Relaxed surfaces of Ag2SiSe3 (Cmc21)

Miller indices refer to the conventional cell with roughly a = 12.3 Å, b = 7.3 Å, c = 6.8 Å. A slab's termination, or an adsorbate's site, needn't be the most stable one. Unless it was free, the lattice is the bulk crystal's, which may come from another functional.

A (100) slab (8 Ag, 12 Se and 4 Si atoms), relaxed in r2SCAN+rVV10:
24
Lattice="6.6349 0 0 0 7.3331 0 0 0 24.1775" pbc="T T F"
Se 5.846 1.559 7.133
Se 2.528 5.774 7.133
Ag 3.603 0.615 7.996
Ag 0.286 6.718 7.996
Si 6.352 2.532 9.065
Se 2.116 2.658 9.069
Se 5.433 4.675 9.069
Si 3.035 4.801 9.065
Ag 3.224 1.057 10.919
Ag 6.541 6.277 10.919
Se 5.82 1.456 10.967
Se 2.503 5.878 10.967
Se 2.503 2.211 13.211
Se 5.82 5.122 13.211
Ag 6.541 2.61 13.259
Ag 3.224 4.723 13.259
Se 5.433 1.009 15.109
Si 3.035 1.134 15.112
Si 6.352 6.199 15.112
Se 2.116 6.324 15.109
Ag 0.286 3.051 16.182
Ag 3.603 4.282 16.182
Se 2.528 2.108 17.044
Se 5.846 5.225 17.044
